Relaxed structures: BaY on amorphous SiO2

The learned potential PET-MAD made the oxide and the electrode by melting and quenching. DFT then relaxed the atoms toward forces of 0.1 eV/Å.

A periodic stack of oxide and electrode (Ba13O68Si34Y12), relaxed in r2SCAN:
127
Lattice="10.5 0 0 0 10.5 0 0 0 25.5043" pbc="T T T"
Si 1.638 7.547 0.065
O 1.2 5.986 0.215
O 5.829 8.022 0.181
O 8.267 9.159 0.287
O 7.818 3.408 0.437
Si 4.41 8.788 0.441
Si 2.28 2.705 0.834
Si 7.201 8.208 1.02
O 5.853 1.723 1.061
O 7.938 6.772 1.328
O 1.196 8.434 1.345
Si 7.25 2.364 1.592
O 1.604 1.504 1.666
O 8.318 1.171 1.917
O 2.903 3.782 1.872
O 4.189 8.951 2.047
O 6.755 8.745 2.487
Si 8.14 6.319 2.848
O 9.91 9.553 2.789
Si 0.936 8.938 2.873
O 6.912 3.106 3.016
Si 9.122 0.443 3.145
O 9.047 4.964 3.193
Si 5.309 9.091 3.204
Si 1.343 1.299 3.252
Si 3.042 3.733 3.477
O 1.776 10.23 3.482
O 10.284 1.472 3.627
O 5.544 0.111 3.73
O 6.742 6.171 3.677
O 1.39 7.671 3.81
O 4.493 3.244 3.93
O 9.108 7.214 3.869
O 2.086 2.518 4.046
O 2.736 5.221 4.027
O 8.138 0.198 4.392
Si 6.021 3.141 4.385
O 4.895 8.241 4.497
Si 9.522 5.77 4.576
Si 1.875 6.42 4.756
Si 6.622 0.332 4.936
O 0.489 5.554 5.113
Si 6.827 5.863 5.286
O 6.369 1.881 5.352
O 6.204 4.377 5.437
O 8.407 5.559 5.753
O 6.421 9.713 6.092
O 2.483 6.78 6.163
Si 5.248 8.409 6.162
O 6.232 6.984 6.256
Ba 2.263 4.239 7.35
Ba 1.984 8.918 7.533
Ba 7.899 3.935 8.277
Ba 8.039 9.661 8.855
Ba 4.769 7.025 9.573
Y 4.341 0.527 10.278
Y 0.699 1.871 10.37
Y 0.699 5.593 10.934
Y 4.125 3.722 10.97
Y 7.531 1.984 11.49
Y 2.344 8.668 11.765
Ba 7.334 6.228 12.391
Y 9.759 10.095 12.642
Y 2.607 1.529 13.146
Y 5.661 9.878 13.179
Y 10.057 3.16 13.537
Y 3.011 5.427 13.582
Y 5.646 3.013 14.138
Ba 10.263 6.796 15.14
Ba 7.986 0.399 16.297
Ba 2.763 9.625 16.264
Ba 2.365 3.118 16.938
Ba 5.803 6.771 16.951
O 2.528 0.537 18.357
Si 4.16 8.691 19.335
O 7.291 0.547 19.38
Si 7.67 9.254 19.383
O 4.32 4.633 19.629
O 2.531 2.713 19.7
Si 2.192 1.08 19.796
O 5.01 7.213 19.828
Ba 0.84 7.372 19.786
O 9.323 9.447 19.785
O 5 10.08 19.885
O 5.174 2.241 19.965
O 0.625 0.834 20.158
Si 5.945 0.831 20.26
Si 3.93 3.212 20.362
Ba 8.757 2.982 20.48
Si 4.686 5.874 20.632
O 3.093 8.692 20.754
O 7.022 8.806 20.895
Si 10.015 10.399 20.93
O 3.051 0.725 21.166
O 5.899 5.256 21.592
O 3.332 6.018 21.584
O 9.16 0.908 21.766
O 6.552 1.179 21.77
O 0.27 9.186 21.807
O 3.616 3.478 21.943
Si 3.407 9.815 21.917
Si 6.354 8.745 22.357
O 4.937 9.617 22.496
Si 3.228 4.849 22.744
O 5.841 7.333 22.945
O 7.815 3.089 23.218
Si 5.872 5.753 23.179
O 2.34 9.815 23.182
Si 6.946 1.684 23.256
O 7.638 9.074 23.298
Si 0.799 9.31 23.347
O 1.749 4.853 23.402
O 4.449 5.19 23.782
O 5.512 1.909 23.969
O 7.099 5.321 24.14
O 10.11 10.092 24.145
O 0.905 7.92 24.165
O 7.783 0.842 24.358
O 9.672 4.669 24.396
Si 8.504 9.906 24.365
Si 8.134 4.108 24.492
Si 0.777 4.761 24.725
Si 4.856 1.366 25.337
O 4.53 10.277 25.325
O 3.455 2.152 25.408
O 3.227 7.851 25.369
O 1.126 3.374 25.453

A periodic stack of oxide and electrode (Ba13O68Si34Y12), relaxed in r2SCAN:
127
Lattice="10.5 0 0 0 10.5 0 0 0 25.9786" pbc="T T T"
O 3.958 10.447 0.081
O 1.59 5.661 0.29
O 3.084 3.497 0.679
Si 7.088 7.809 0.889
O 5.661 8.557 0.855
O 8.253 8.89 1.171
O 10.377 7.452 1.303
Si 4.616 9.694 1.326
Si 0.813 6.169 1.622
O 10.48 10.125 1.895
O 2.117 1.312 1.956
Si 9.646 8.742 1.983
O 3.38 8.89 2.019
Si 2.917 2.738 2.12
O 6.986 6.662 2.077
O 10.47 4.907 2.217
O 5.382 0.268 2.257
Si 0.752 0.801 2.708
O 1.859 6.756 2.733
O 4.426 6.579 2.832
O 10.393 2.191 2.905
O 4.314 2.502 2.895
Si 3.178 7.624 2.994
O 2.041 3.666 3.125
Si 0.416 3.712 3.252
Si 5.931 6.953 3.263
Si 5.118 1.234 3.535
O 9.261 8.446 3.518
O 6.093 8.566 3.659
O 1.153 0.084 4.117
O 6.43 1.762 4.308
O 4.153 0.36 4.542
O 3.191 8.238 4.5
O 0.021 4.153 4.734
O 7.936 3.924 4.923
O 6.119 6.558 4.884
O 9.212 6.377 5.095
Si 9.262 7.975 5.055
Si 6.311 8.197 5.244
Si 3.719 9.531 5.341
Si 9.214 4.776 5.5
Si 7.069 2.668 5.561
O 0.028 8.724 5.75
Si 0.844 10.156 5.657
O 7.823 8.511 5.758
O 5.122 8.961 6.092
O 0.023 0.838 6.317
O 2.412 9.906 6.305
O 8.048 1.714 6.478
O 5.877 3.227 6.48
Ba 4.155 5.011 6.772
O 9.347 4.662 7.069
Si 9.399 1.276 7.533
Ba 7.176 9.156 8.499
Y 10.234 4.065 8.847
Ba 6.542 2.512 8.925
Y 2.829 9.923 8.888
Y 0.343 7.582 9.759
Y 10.098 0.777 10.254
Y 2.477 2.695 10.472
Y 3.458 6.594 10.535
Y 7.338 6.156 10.78
Y 5.634 9.354 11.962
Y 2.026 9.708 12.123
Y 10.239 5.036 12.288
Y 9.223 8.485 12.322
Ba 5.353 3.595 12.654
Ba 8.417 1.685 13.626
Ba 1.976 2.121 14.238
Ba 2.595 6.743 14.237
Y 7.271 6.73 14.27
Ba 10.052 9.213 16.096
Ba 5.375 10.241 16.119
Ba 9.693 4.373 16.666
Ba 5.178 4.37 17.152
O 2.785 1.549 18.937
Ba 6.965 7.43 18.949
O 0.308 2.731 19.048
Ba 8.049 1.236 19.219
Si 4.449 1.801 19.254
O 5.167 5.807 19.481
O 6.404 9.761 19.604
O 0.672 0.1 19.745
Si 1.392 1.597 19.687
O 4.51 3.36 19.875
O 0.427 7.748 19.932
Si 8.118 4.45 20.108
O 8.852 6.034 20.389
Si 0.286 3.547 20.548
Si 5.185 4.665 20.596
O 0.776 5.109 20.617
O 4.555 0.88 20.659
Si 0.605 9.23 20.656
Si 10.367 6.46 20.824
Si 5.537 10.123 20.889
O 9.242 3.513 21.026
O 1.367 2.453 21.12
O 6.761 4.411 21.058
O 4.626 8.867 21.427
O 1.949 9.18 21.537
O 9.681 9.352 21.483
O 6.648 0.072 22.031
O 4.381 4.931 21.997
Si 3.281 8.674 22.325
O 10.355 7.041 22.372
O 3.114 7.122 22.743
Si 9.416 8.332 22.761
O 7.923 7.711 22.9
O 0.05 1.372 23.207
Si 4.103 5.918 23.23
Si 6.576 0.162 23.644
O 5.511 6.649 23.646
O 3.43 9.564 23.652
Si 6.736 7.622 24.024
O 9.783 9.304 24.022
O 5.248 1.004 24.068
Si 9.62 0.437 24.231
O 8.015 0.735 24.179
O 6.302 9.17 24.226
O 2.567 1.377 24.373
Si 3.81 0.361 24.524
Si 1.038 1.882 24.465
O 3.4 5.082 24.456
O 1.216 3.473 24.781
O 7.337 7.098 25.439
O 0.014 1.039 25.498
Si 2.346 4.426 25.519

A periodic stack of oxide and electrode (Ba13O68Si34Y12), relaxed in r2SCAN:
127
Lattice="10.5 0 0 0 10.5 0 0 0 25.8427" pbc="T T T"
Si 2.989 5.444 0.104
O 1.002 1.935 0.206
O 1.415 5.509 0.528
Si 0.333 6.723 0.613
Si 1.569 9.461 0.61
O 1.179 8 1.116
O 6.39 8.793 1.126
Si 4.15 2.979 1.198
O 3.886 4.593 1.155
Si 1.488 1.589 1.734
O 9.622 6.555 1.667
O 1.763 10.486 1.831
O 5.555 2.523 1.854
O 2.888 2.341 1.983
O 7.101 0.382 2.634
Si 6.8 9.264 2.616
O 0.275 1.946 2.717
Si 6.213 1.715 3.117
Si 9.166 7.075 3.13
O 8.031 8.269 3.091
O 5.561 8.996 3.659
O 4.978 1.046 3.914
O 8.568 5.748 3.878
O 10.416 7.586 4.011
O 6.948 2.735 4.123
Si 0.005 1.92 4.326
O 10.112 3.489 4.64
O 3.942 4.29 4.602
O 1.973 6.083 4.742
Si 4.988 10.138 4.729
O 9.464 0.894 4.931
O 1.499 1.587 4.928
Si 9.23 4.772 5.049
O 3.408 10.026 5.143
Si 0.693 6.932 5.308
Si 3.3 5.567 5.482
Si 2.544 0.741 5.818
Si 7.086 2.895 5.852
O 7.948 4.357 5.929
O 10.164 5.783 5.905
Si 4.119 3.413 5.987
Ba 6.737 7.11 6
O 5.998 10.079 5.979
O 4.294 6.629 6.098
O 3.67 1.889 6.232
O 5.645 3.535 6.444
O 1.123 7.973 6.39
Y 8.15 0.31 6.545
O 3.05 4.434 6.789
O 1.956 0.32 7.237
Y 0.783 9.129 8.118
Ba 0.905 2.678 8.2
Ba 4.67 0.232 8.493
Si 8.296 8.752 8.468
Ba 3.768 6.103 8.984
Y 9.401 0.087 10.422
Ba 9.667 6.395 10.651
Ba 6.545 8.668 11.312
Y 2.174 8.819 11.476
Ba 7.017 2.913 12.099
Ba 2.181 2.331 12.617
Y 4.505 6.406 13.229
Y 9.829 9.336 13.78
Y 1.302 6.278 14.243
Y 2.732 9.387 14.67
Y 6.11 9.652 14.786
Y 7.735 6.612 14.871
Si 8.412 8.977 16.238
Ba 5.181 3.203 16.279
Y 3.991 6.84 16.353
Ba 9.005 1.885 16.868
Y 0.488 8.309 17.064
Ba 2.275 1.19 18.264
O 6.921 1.992 18.31
Ba 6.574 8.327 18.579
O 0.025 2.756 18.786
O 0.761 9.729 18.863
O 4.431 2.465 19.072
Si 5.86 1.813 19.455
O 0.424 7.335 19.784
O 5.622 0.204 19.9
O 1.339 4.763 20.044
Si 0.24 3.474 20.155
Ba 4.33 4.727 20.248
Si 0.401 8.954 20.189
Si 1.167 6.229 20.712
O 9.386 9.293 20.692
O 6.288 2.528 20.944
O 9.506 4.13 21.063
O 2.674 6.807 21.076
O 0.994 2.407 21.183
O 4.227 8.978 21.32
O 1.524 9.117 21.392
Si 5.474 10.007 21.362
O 6.857 9.143 21.567
Si 2.853 8.276 21.816
Si 8.44 9.297 21.995
O 0.383 6.07 22.118
O 5.249 0.669 22.47
Si 5.928 2.17 22.485
Si 9.87 4.842 22.497
O 8.597 0.205 22.751
Si 1.081 2.463 22.796
O 8.91 8.094 22.94
O 4.969 3.364 23.035
O 2.624 2.557 23.212
O 0.191 3.72 23.345
O 8.684 5.521 23.38
O 2.941 8.01 23.398
O 0.585 1.12 23.52
O 7.093 2.088 23.599
Si 7.959 0.825 24.108
Si 3.733 3.283 24.102
Si 8.813 6.99 24.108
O 3.174 4.746 24.485
O 5.222 8.54 24.579
Si 3.67 8.224 24.827
O 7.193 10.128 24.861
O 10.16 6.947 25.001
O 7.551 7.432 25.027
Si 0.127 0.999 25.06
O 9.067 1.393 25.125
Si 6.613 8.717 25.375
O 4.155 2.507 25.461
O 0.336 9.963 25.517
O 2.942 9.44 25.592
O 3.575 6.928 25.777

A periodic stack of oxide and electrode (Ba13O68Si34Y12), relaxed in r2SCAN:
127
Lattice="10.5 0 0 0 10.5 0 0 0 25.3769" pbc="T T T"
O 1.26 0.89 0.094
O 3.36 5.527 0.174
Si 1.318 2.454 0.458
Si 7.274 4.203 0.738
O 5.958 5.144 0.831
O 3.306 8.881 0.756
O 10.449 3.004 1.133
O 8.601 4.917 1.328
Si 4.49 5.534 1.375
O 7.967 8.903 1.43
O 2.547 2.628 1.462
O 7.067 2.869 1.651
O 0.64 5.403 1.91
Si 9.953 4.301 1.962
O 4.457 6.976 2.115
Si 3.377 8.18 2.239
O 4.036 4.458 2.473
O 4.834 1.92 2.566
O 1.919 7.592 2.591
Si 3.564 2.93 2.671
O 9.772 7.422 2.834
Si 8.862 8.75 2.758
O 9.863 10.014 2.8
Si 6.338 2.34 2.996
Si 0.688 6.644 2.958
O 3.797 9.239 3.372
O 9.708 4.001 3.547
O 7.19 1.145 3.711
O 0.807 1.466 3.796
O 7.837 8.813 4.017
Si 0.029 0.097 4.141
O 6.167 3.507 4.142
O 2.944 2.82 4.156
O 0.807 5.933 4.422
O 7.236 6.255 4.389
Si 10.427 4.629 4.875
Si 6.976 7.793 4.904
Si 4.228 9.305 4.942
O 0.954 9.535 4.888
Si 1.683 2.208 4.958
O 5.469 8.261 5.105
O 9.353 0.439 5.205
Si 7.899 1.056 5.194
O 4.69 0.31 5.316
O 0.832 3.477 5.569
O 7.981 2.587 5.741
Si 6.555 3.361 5.704
O 9.298 5.195 5.899
Si 7.828 5.829 5.884
O 3.084 8.962 6.016
O 1.997 1.121 6.121
O 7.008 0.259 6.311
O 7.67 7.403 6.398
Si 1.682 9.866 6.396
O 5.497 2.459 6.549
O 6.742 4.769 6.487
Si 5.467 0.796 6.665
O 5.024 0.349 8.106
Ba 7.914 8.991 8.674
Ba 1.047 1.606 9.032
Ba 2.037 7.502 8.988
Ba 5.583 3.658 9.16
Y 4.577 0.068 10.286
Y 5.731 6.714 11.1
Y 8.377 1.252 11.516
Ba 9.188 5.138 11.949
Y 2.859 4.642 12.035
Y 10.382 9.033 12.273
Y 3.237 8.236 12.68
Y 6.569 9.371 12.712
Y 1.957 1.113 12.858
Y 5.463 2.466 12.856
Y 5.366 6.072 14.245
Y 1.317 6.454 14.894
Ba 8.824 1.877 15.005
Si 1.488 9.457 14.955
Y 4.386 10.385 15.002
Ba 8.539 8.393 15.572
Ba 3.116 3.329 15.891
Ba 3.863 7.61 17.022
O 1.656 5.633 17.06
Ba 1.337 0.114 18.146
Ba 6.247 4.687 18.414
Si 2.057 5.107 18.511
Ba 6.296 0.387 18.55
O 1.504 3.503 18.849
O 3.606 5.362 18.835
O 7.255 2.543 19.609
O 1.159 5.6 19.893
O 9.541 3.852 20.021
Si 0.638 4.047 20.153
Si 8.479 2.721 20.585
O 6.118 6.081 20.593
O 9.373 1.334 20.728
O 0.095 9.455 20.749
O 8.475 7.414 20.797
Ba 3.64 6.801 21.031
Si 9.597 8.326 21.496
O 1.093 3.424 21.6
Si 7.168 6.737 21.567
Si 9.907 0.184 21.694
O 8.065 3.151 22.102
O 8.846 9.58 22.306
O 6.402 7.978 22.363
O 10.469 7.405 22.524
O 7.761 5.734 22.709
O 0.225 0.787 22.967
Si 0.982 4.001 23.117
O 2.102 5.212 23.115
Si 8.334 4.305 23.198
O 9.952 4.446 23.413
O 4.559 9.568 23.649
Si 6.003 8.731 23.719
O 3.033 7.469 23.811
Si 0.077 7.713 24.12
O 0.89 9.108 24.29
O 1.512 3.15 24.379
Si 2.373 6.119 24.433
O 7.1 9.648 24.412
Si 0.312 0.103 24.46
O 7.586 3.858 24.565
O 9.101 7.893 24.739
Si 3.943 8.476 24.714
O 0.897 6.576 24.923
O 5.393 7.693 24.855
O 9.364 0.014 25.167
Si 8.378 9.248 25.288

A periodic stack of oxide and electrode (Ba13O68Si34Y12), relaxed in r2SCAN:
127
Lattice="10.5 0 0 0 10.5 0 0 0 25.7498" pbc="T T T"
O 10.012 5.947 0.074
O 1.456 1.555 0.472
Si 0.602 2.944 0.644
O 4.724 8.434 0.649
Si 0.984 5.835 0.689
O 7.465 9.826 0.713
O 0.865 9.471 0.93
O 1.359 4.298 1.082
Si 5.488 5.204 1.372
O 6.809 6.21 1.541
O 9.887 2.702 1.701
O 4.175 6.106 1.676
O 0.966 6.916 1.894
Si 4.292 7.718 2.04
Si 1.328 8.475 2.146
Si 7.732 9.977 2.322
O 2.912 8.446 2.415
O 9.204 0.14 2.58
O 5.999 4.28 2.644
O 8.746 4.771 2.773
Si 7.261 5.326 2.86
O 6.526 0.331 3.022
Si 9.628 3.476 3.098
O 7.766 8.553 3.114
O 5.252 7.906 3.318
O 0.631 9.082 3.473
O 1.043 1.247 3.551
Si 10.437 0.032 3.65
O 0.583 3.88 3.677
Si 6.698 7.804 4.098
O 8.859 2.617 4.232
O 7.097 6.202 4.19
Si 1.312 2.633 4.445
Si 6.082 0.803 4.529
O 5.274 2.201 4.462
O 2.847 3.064 4.639
O 9.804 0.153 5.146
O 7.436 0.952 5.403
O 5.099 10.319 5.368
Si 8.999 1.579 5.512
Si 4.17 2.737 5.522
O 6.681 8.188 5.625
O 0.501 2.446 5.806
O 4.787 3.883 6.469
O 3.731 1.6 6.651
Ba 5.158 6.38 6.815
Si 4.33 10.445 6.874
O 9.031 1.841 7.083
Ba 7.981 9.588 7.265
Ba 9.62 4.444 7.418
Ba 1.141 1.178 7.87
O 5.514 0.41 7.987
Y 5.329 2.748 8.407
Si 8.193 1.882 9.252
Ba 2.525 8.522 9.315
Y 6.136 0.026 10.136
Y 2.139 4.806 10.244
Y 7.756 4.237 10.667
Y 5.44 6.688 10.783
Ba 9.332 7.825 11.013
Y 10.283 1.949 11.197
Y 4.475 3.562 11.976
Y 3.264 0.404 12.157
Y 3.059 7.164 12.942
Y 7.144 1.882 12.987
Y 5.976 9.092 13.608
Ba 0.135 4.76 13.877
Y 6.323 5.405 14.045
Ba 0.109 9.86 14.141
Ba 3.903 2.095 15.694
Ba 3.667 7.729 16.686
Ba 8.254 7.456 16.797
Ba 8.255 1.996 16.996
O 9.037 4.437 18.754
O 1.052 3.083 18.916
O 0.91 5.794 18.921
Si 0.149 4.387 19.259
O 2.151 0.654 19.722
O 2.14 8.212 19.701
Si 9.478 0.524 19.998
Si 1.569 6.714 20.138
Si 1.416 2.067 20.204
O 0.005 9.663 20.173
Si 1.604 9.691 20.343
Si 8.56 4.609 20.38
O 2.776 5.716 20.659
O 0.025 1.591 20.845
O 7.29 3.702 20.766
O 10.12 4.299 20.833
O 8.322 6.129 20.873
Ba 6.531 8.606 21.06
O 8.247 0.324 21.189
O 2.289 3.051 21.185
O 0.369 7.005 21.15
O 4.695 3.884 21.387
Si 3.143 4.385 21.569
Si 9.402 6.998 21.849
O 2.25 9.753 21.841
Si 6.143 3.347 21.898
O 8.636 8.342 22.055
O 6.341 1.751 22.213
Si 7.78 1 22.569
O 8.858 2.085 23.098
O 2.852 4.958 23.076
O 6.423 4.12 23.267
O 9.648 6.227 23.26
O 2.067 7.614 23.252
Si 2.336 9.222 23.357
O 7.597 10.463 23.81
Si 2.816 6.335 23.937
O 3.831 9.362 24.015
O 4.346 6.811 24.242
O 1.329 10.113 24.253
O 6.298 8.475 24.376
Si 9.151 2.226 24.681
Si 9.011 6.526 24.715
Si 6.897 4.244 24.796
O 7.671 5.648 24.839
Si 4.773 8.28 24.799
O 10.403 3.214 24.944
Si 7.612 9.265 24.934
O 8.773 8.128 24.951
O 9.688 0.77 25.298
O 7.79 2.948 25.266
O 2.109 6.2 25.359
Si 0.713 0.208 25.632
O 5.564 4.384 25.736

A periodic stack of oxide and electrode (Ba13O68Si34Y12), relaxed in r2SCAN:
127
Lattice="10.5 0 0 0 10.5 0 0 0 24.4709" pbc="T T T"
Si 6.484 5.69 0.421
Si 3.679 6.562 0.459
Si 3.984 0.915 0.662
O 8.785 3.284 0.712
O 2.733 5.26 0.734
O 5.259 10.385 0.657
O 7.848 0.12 0.927
O 0.455 6.359 1.009
Si 0.14 7.943 1.025
O 5.125 6.219 1.065
O 2.732 0.023 1.205
O 9.028 8.004 1.204
O 3.18 7.85 1.268
O 4.023 2.287 1.549
O 0.634 3.718 1.629
Si 1.362 5.183 1.612
O 7.645 5.632 1.551
Si 2.59 9.124 2.017
Si 9.654 3.107 2.079
O 0.982 8.802 2.145
Si 8.275 6.961 2.215
Si 8.194 0.624 2.445
O 9.633 1.464 2.404
O 7.089 1.663 2.94
O 7.045 7.694 2.956
Si 4.26 2.785 3.066
O 1.685 5.554 3.16
O 9.449 6.646 3.275
O 9.113 3.86 3.391
O 3.33 9.427 3.422
O 5.59 3.618 3.478
O 8.161 9.94 3.581
O 2.93 3.383 3.76
O 4.669 1.471 3.974
Si 6.198 2.2 4.193
Si 7.271 8.698 4.204
Si 1.929 4.525 4.375
Ba 1.825 0.966 4.696
O 0.692 3.577 4.796
O 5.766 9.009 4.761
Si 9.63 6.906 4.854
Si 4.088 8.992 4.861
Si 9.502 3.802 5.062
O 3.469 7.504 5.082
O 0.623 7.433 5.216
O 8.345 7.933 5.253
O 6.741 2.122 5.642
O 9.374 5.471 5.591
O 2.358 5.343 5.694
O 3.476 10.001 5.937
Si 2.137 7.035 6.019
Ba 8.284 1.954 7.516
Ba 8.418 6.668 8.229
Ba 2.291 9.555 8.292
Ba 2.788 4.909 8.547
Ba 5.595 0.923 10.613
Y 9.293 9.782 10.763
Y 0.008 2.891 11.153
Y 4.427 7.842 11.404
Y 0.716 6.991 11.469
Ba 7.069 4.615 11.712
Y 1.978 10.381 12.144
Ba 3.236 3.86 13.091
Y 8.462 1.177 13.324
Y 7.49 8.091 13.279
Y 9.875 5.293 14.01
Y 4.959 10.346 14.112
Y 10.482 9.072 14.217
Y 2.936 7.504 14.338
Ba 6.62 2.992 15.867
Ba 0.887 2.006 15.967
Y 7.889 10.003 16.534
Ba 6.101 6.773 16.593
Ba 0.195 7.149 17.41
O 7.109 1.191 17.898
Ba 4.554 10.421 18.308
O 9.272 2.332 18.838
Si 7.62 8.526 18.914
O 1.522 2.469 19.113
Si 7.707 1.887 19.212
O 6.76 7.021 19.193
O 6.843 3.275 19.439
O 4.231 2.937 19.466
Si 0.013 2.538 19.829
O 1.173 6.223 19.802
Si 2.802 2.625 20.168
Si 5.502 3.629 20.268
O 5.281 5.226 20.303
O 10.37 4.014 20.531
O 7.698 9.013 20.544
O 7.709 1.093 20.616
Si 6.283 6.475 20.628
O 5.394 10.384 20.584
O 0.069 1.393 20.928
Si 1.134 4.939 20.901
O 3.033 7.634 20.925
O 3.014 1.268 21.011
O 2.407 3.945 21.037
Si 1.492 7.254 21.087
Si 6.858 10.267 21.171
O 7.564 5.876 21.428
O 0.643 8.577 21.392
O 5.507 7.586 21.527
O 5.495 3.068 21.792
O 1.179 6.006 22.14
Si 4.069 7.982 22.131
Si 3.057 0.493 22.45
Si 0.097 1.094 22.504
O 3.697 9.505 22.549
O 7.956 3.08 22.63
O 9.089 7.683 22.589
Si 10.186 8.821 22.71
Si 8.283 6.336 22.801
O 6.869 10.178 22.847
O 9.6 10.335 22.751
O 1.509 0.449 22.899
Si 6.418 3.094 23.119
O 10.371 2.512 23.269
O 9.258 5.132 23.342
O 3.773 6.977 23.371
O 3.735 1.395 23.601
Si 9.144 3.528 23.622
O 7.093 6.734 23.822
O 6.299 1.871 24.125
O 6.126 4.37 24.051
O 0.545 8.555 24.056
Si 6.633 0.305 24.32

A periodic stack of oxide and electrode (Ba13O68Si34Y12), relaxed in r2SCAN:
127
Lattice="10.5 0 0 0 10.5 0 0 0 26.3006" pbc="T T T"
O 7.114 7.704 0.108
O 5.484 5.58 0.455
Si 3.543 8.698 0.56
Si 5.242 4.015 0.782
O 6.725 3.354 0.924
O 9.394 4.128 0.885
Si 0.299 4.952 1.046
O 7.494 10.194 0.996
Si 6.056 6.96 1.081
O 4.797 7.958 1.264
O 1.581 4.018 1.369
Si 8.168 3.409 1.689
O 2.841 9.626 1.675
O 2.589 1.726 2.032
O 8.631 1.887 1.976
O 4.223 3.849 2.041
Si 8.035 0.423 2.319
Si 2.694 3.316 2.315
O 0.08 6.011 2.251
O 6.864 6.61 2.443
Si 2.551 0.284 2.76
O 9.144 9.96 2.97
O 7.877 4.21 3.07
O 6.82 0.621 3.383
O 1.124 0.014 3.454
Si 7.469 5.676 3.626
Si 10.411 6.489 3.786
O 3.654 0.314 3.943
O 2.358 3.636 3.855
O 0.25 8.062 3.877
Si 10.383 9.624 3.948
O 8.842 6.31 4.239
O 4.788 7.75 4.326
O 6.276 5.52 4.729
O 0.966 5.706 4.727
Si 6.738 0.551 4.991
Si 2.178 4.673 5.09
O 3.606 5.473 5.239
Si 4.948 6.335 5.192
Si 3.869 0.654 5.512
O 6.58 9.476 5.455
O 9.952 9.963 5.48
O 5.399 1.308 5.562
O 8.032 1.245 5.674
Si 5.204 8.625 5.662
O 0.151 1.956 6.03
O 4.066 9.656 6.219
Si 9.531 0.839 6.299
O 2.763 1.488 6.252
O 1.867 3.9 6.453
O 5.269 7.244 6.577
Si 1.474 2.358 7.053
O 9.268 0.477 7.836
Ba 9.01 8.236 7.949
Ba 6.63 2.15 8.227
Ba 3.323 8.785 8.944
Y 10.165 1.227 9.775
Ba 2.448 4.443 10.066
Y 9.181 4.843 10.221
Y 6.042 5.925 10.396
Y 7.157 9.245 11.258
Y 0.025 7.706 11.641
Y 7.326 2.62 11.871
Ba 3.687 0.967 12.406
Y 4.157 7.498 12.711
Y 9.757 0.311 13.189
Y 7.667 6.077 13.153
Y 10.275 3.945 13.372
Y 7.031 9.002 14.536
Ba 3.964 4.379 14.995
Y 7.219 1.857 15.234
Ba 0.27 7.682 15.82
Ba 3.751 9.769 16.026
Ba 0.365 1.814 16.772
Ba 7.714 5.302 17.101
Ba 7.947 9.408 18.226
O 9.288 6.981 18.342
Si 0.853 9.38 18.939
Ba 3.414 6.879 19.003
Ba 5.16 2.228 19.058
O 1.992 0.097 19.639
O 0.946 2.614 19.651
Si 10.089 6.771 19.7
O 0.287 5.266 19.814
O 0.884 7.789 19.786
O 10.01 9.839 20.107
Si 1.689 1.402 20.518
Si 0.269 3.834 20.531
O 9.259 3.379 20.813
O 9.012 6.879 20.962
O 2.985 2.229 21.178
O 6.716 2.974 21.313
O 8.546 0.885 21.614
Si 9.926 10.496 21.567
Si 8.271 2.452 21.67
O 3.805 7.397 21.708
O 0.7 1.003 21.757
O 6.648 7.883 21.844
O 1.111 3.892 21.939
O 3.541 4.834 22.006
Si 7.913 6.86 22.136
Si 2.649 3.474 22.222
O 7.197 5.425 22.363
Si 5.174 7.958 22.513
Si 6.815 3.915 22.712
O 9.872 9.505 22.826
Si 3.595 6.205 22.888
O 4.815 9.42 23.078
O 8.149 3.083 23.196
O 8.641 7.303 23.517
O 5.532 3.74 23.638
O 4.971 6.739 23.633
O 3.001 2.975 23.717
O 2.407 6.18 23.974
Si 9.649 8.468 24.031
O 4.892 1.236 24.268
Si 4.465 2.771 24.39
O 0.583 7.901 24.473
Si 5.053 10.159 24.501
O 6.565 9.824 24.913
Si 1.548 6.848 25.201
O 9.021 9.173 25.349
O 4.027 9.639 25.63
O 4.433 3.265 25.907
O 0.66 5.736 25.971
Si 7.558 9.213 26.02
O 2.513 7.595 26.266
